Relaxed surfaces of Hf3TaC4 (Pm-3m)

Miller indices refer to the conventional cell with roughly a = 4.6 Å. A slab's termination, or an adsorbate's site, needn't be the most stable one. Unless it was free, the lattice is the bulk crystal's, which may come from another functional.

A (100) slab with H added as an adsorbate (16 C, 1 H, 12 Hf and 4 Ta atoms), relaxed in r2SCAN with the first 16 atoms held:
33
Lattice="4.5891 4.5891 0 -4.5891 4.5891 0 0 0 21.8837" pbc="T T F"
C 0 2.295 6.229
C -2.295 4.589 6.229
C 2.295 4.589 6.229
C 0 6.884 6.229
Hf -2.295 2.295 6.299
Hf 2.295 2.295 6.299
Ta 0 0 6.429
Ta 0 4.589 6.429
C 0 0 8.545
C -2.295 2.295 8.545
Hf 0 2.295 8.545
C 2.295 2.295 8.545
Hf -2.295 4.589 8.545
C 0 4.589 8.545
Hf 2.295 4.589 8.545
Hf 0 6.884 8.545
Hf -2.294 2.294 10.785
Hf 2.294 2.295 10.807
Ta -4.588 4.588 10.791
Ta 0 4.589 10.791
C 0.005 2.294 10.852
C -2.294 4.593 10.852
C 2.295 4.584 10.852
C -0.004 6.883 10.852
Hf -0.037 2.293 13.028
Hf -2.293 4.55 13.029
Hf 2.296 4.626 13.028
Hf 0.04 6.882 13.029
C -2.292 2.292 13.135
C -4.587 4.587 13.112
C 0.002 4.587 13.111
C -2.294 6.883 13.184
H 2.266 2.323 14.305

A (100) slab with H added as an adsorbate (16 C, 1 H, 12 Hf and 4 Ta atoms), relaxed in r2SCAN with the first 16 atoms held:
33
Lattice="4.5891 4.5891 0 -4.5891 4.5891 0 0 0 21.8837" pbc="T T F"
C -2.295 2.295 6.239
C 2.295 2.295 6.239
C 0 0 6.287
Hf 0 2.295 6.329
Hf -2.295 4.589 6.329
C 0 4.589 6.287
Hf 2.295 4.589 6.329
Hf 0 6.884 6.329
Ta 0 0 8.545
Hf -2.295 2.295 8.545
C 0 2.295 8.545
Hf 2.295 2.295 8.545
C -2.295 4.589 8.545
Ta 0 4.589 8.545
C 2.295 4.589 8.545
C 0 6.884 8.545
Hf 0 2.294 10.806
Hf -2.295 4.589 10.819
Hf 2.295 4.588 10.788
Hf 0 6.883 10.806
C -2.295 2.304 10.869
C -4.586 4.589 10.858
C -0.003 4.589 10.858
C -2.295 6.874 10.869
Ta 0.081 4.59 12.935
Ta 4.508 4.59 12.935
C 0 2.291 13.147
Hf 2.295 2.31 13.053
C 2.295 4.587 13.147
C 0 6.88 13.147
Hf 2.295 6.865 13.054
C -2.295 4.586 13.208
H -2.295 4.615 14.328

A (100) slab with NH2 added as an adsorbate (16 C, 2 H, 12 Hf, 1 N and 4 Ta atoms), relaxed in r2SCAN with the first 16 atoms held:
35
Lattice="4.5891 4.5891 0 -4.5891 4.5891 0 0 0 21.8837" pbc="T T F"
C 0 2.295 6.229
C -2.295 4.589 6.229
C 2.295 4.589 6.229
C 0 6.884 6.229
Hf -2.295 2.295 6.299
Hf 2.295 2.295 6.299
Ta 0 0 6.429
Ta 0 4.589 6.429
C 0 0 8.545
C -2.295 2.295 8.545
Hf 0 2.295 8.545
C 2.295 2.295 8.545
Hf -2.295 4.589 8.545
C 0 4.589 8.545
Hf 2.295 4.589 8.545
Hf 0 6.884 8.545
Ta 0.027 0.027 10.828
Hf -2.283 2.307 10.849
Hf 2.282 2.282 10.835
Ta -0.019 4.569 10.817
C 2.28 4.599 10.825
C 0.01 6.868 10.825
C 0.001 2.293 10.865
C -2.296 4.59 10.864
C 2.374 2.374 13.032
C 4.52 4.519 12.958
Hf 2.294 4.585 13.013
Hf -0.004 6.882 13.012
C -0.025 4.563 13.093
C -2.276 2.313 13.166
Hf 0.03 2.26 13.218
Hf -2.329 4.619 13.219
N 1.12 1.12 14.94
H 0.527 0.529 15.515
H 1.694 1.694 15.55

A (100) slab with NH2 added as an adsorbate (16 C, 2 H, 12 Hf, 1 N and 4 Ta atoms), relaxed in r2SCAN with the first 16 atoms held:
35
Lattice="4.5891 4.5891 0 -4.5891 4.5891 0 0 0 21.8837" pbc="T T F"
C -2.295 2.295 6.239
C 2.295 2.295 6.239
C 0 0 6.287
Hf 0 2.295 6.329
Hf -2.295 4.589 6.329
C 0 4.589 6.287
Hf 2.295 4.589 6.329
Hf 0 6.884 6.329
Ta 0 0 8.545
Hf -2.295 2.295 8.545
C 0 2.295 8.545
Hf 2.295 2.295 8.545
C -2.295 4.589 8.545
Ta 0 4.589 8.545
C 2.295 4.589 8.545
C 0 6.884 8.545
C -2.295 2.294 10.839
Hf 0.026 2.294 10.825
C 2.295 2.295 10.792
Hf -2.295 4.617 10.824
Hf 2.295 4.561 10.824
Hf -0.026 6.884 10.825
C 0 0 10.866
C 0 4.589 10.866
Ta -4.588 4.588 12.963
Ta -0.001 4.588 12.963
Hf -2.295 2.294 13.066
C -0.026 2.295 13.133
C 0.026 6.884 13.133
C -2.295 4.581 13.153
C 2.295 4.597 13.155
Hf 2.295 2.294 13.446
N -2.295 6.882 15.499
H 2.295 3.11 16.093
H -2.295 6.063 16.091

A (100) slab with NH2 added as an adsorbate (16 C, 2 H, 12 Hf, 1 N and 4 Ta atoms), relaxed in r2SCAN with the first 16 atoms held:
35
Lattice="4.5891 4.5891 0 -4.5891 4.5891 0 0 0 21.8837" pbc="T T F"
C -2.295 2.295 6.239
C 2.295 2.295 6.239
C 0 0 6.287
Hf 0 2.295 6.329
Hf -2.295 4.589 6.329
C 0 4.589 6.287
Hf 2.295 4.589 6.329
Hf 0 6.884 6.329
Ta 0 0 8.545
Hf -2.295 2.295 8.545
C 0 2.295 8.545
Hf 2.295 2.295 8.545
C -2.295 4.589 8.545
Ta 0 4.589 8.545
C 2.295 4.589 8.545
C 0 6.884 8.545
C 0 0 10.834
Hf 0 2.263 10.816
Hf -2.317 4.589 10.82
C 0 4.589 10.847
Hf 2.317 4.589 10.82
Hf 0 6.915 10.816
C -2.295 2.294 10.864
C 2.295 2.294 10.864
Ta 0 4.589 12.933
Hf -2.295 2.294 13.085
Hf 2.295 2.294 13.085
C -2.238 4.589 13.128
C 2.239 4.589 13.128
Ta 0 -0.001 13.231
C 0 2.298 13.177
C 0 6.878 13.176
N 0 9.174 15.256
H 0 0.82 15.838
H 0.001 8.346 15.832

A (100) slab (16 C, 12 Hf and 4 Ta atoms), relaxed in r2SCAN with the first 16 atoms held:
32
Lattice="4.5891 4.5891 0 -4.5891 4.5891 0 0 0 21.8837" pbc="T T F"
C -2.295 2.295 6.239
C 2.295 2.295 6.239
C 0 0 6.287
Hf 0 2.295 6.329
Hf -2.295 4.589 6.329
C 0 4.589 6.287
Hf 2.295 4.589 6.329
Hf 0 6.884 6.329
Ta 0 0 8.545
Hf -2.295 2.295 8.545
C 0 2.295 8.545
Hf 2.295 2.295 8.545
C -2.295 4.589 8.545
Ta 0 4.589 8.545
C 2.295 4.589 8.545
C 0 6.884 8.545
Hf 0 2.294 10.81
Hf -2.295 4.589 10.81
Hf 2.295 4.589 10.81
Hf 0 6.884 10.81
C 0 0 10.86
C -2.295 2.294 10.862
C 2.295 2.295 10.862
C 0 4.589 10.86
Ta -4.588 4.588 12.956
Ta -0.001 4.588 12.956
Hf -2.295 2.294 13.083
C 0 2.295 13.15
Hf 2.295 2.294 13.083
C -2.295 4.589 13.149
C 0 6.884 13.15
C 2.295 4.589 13.151
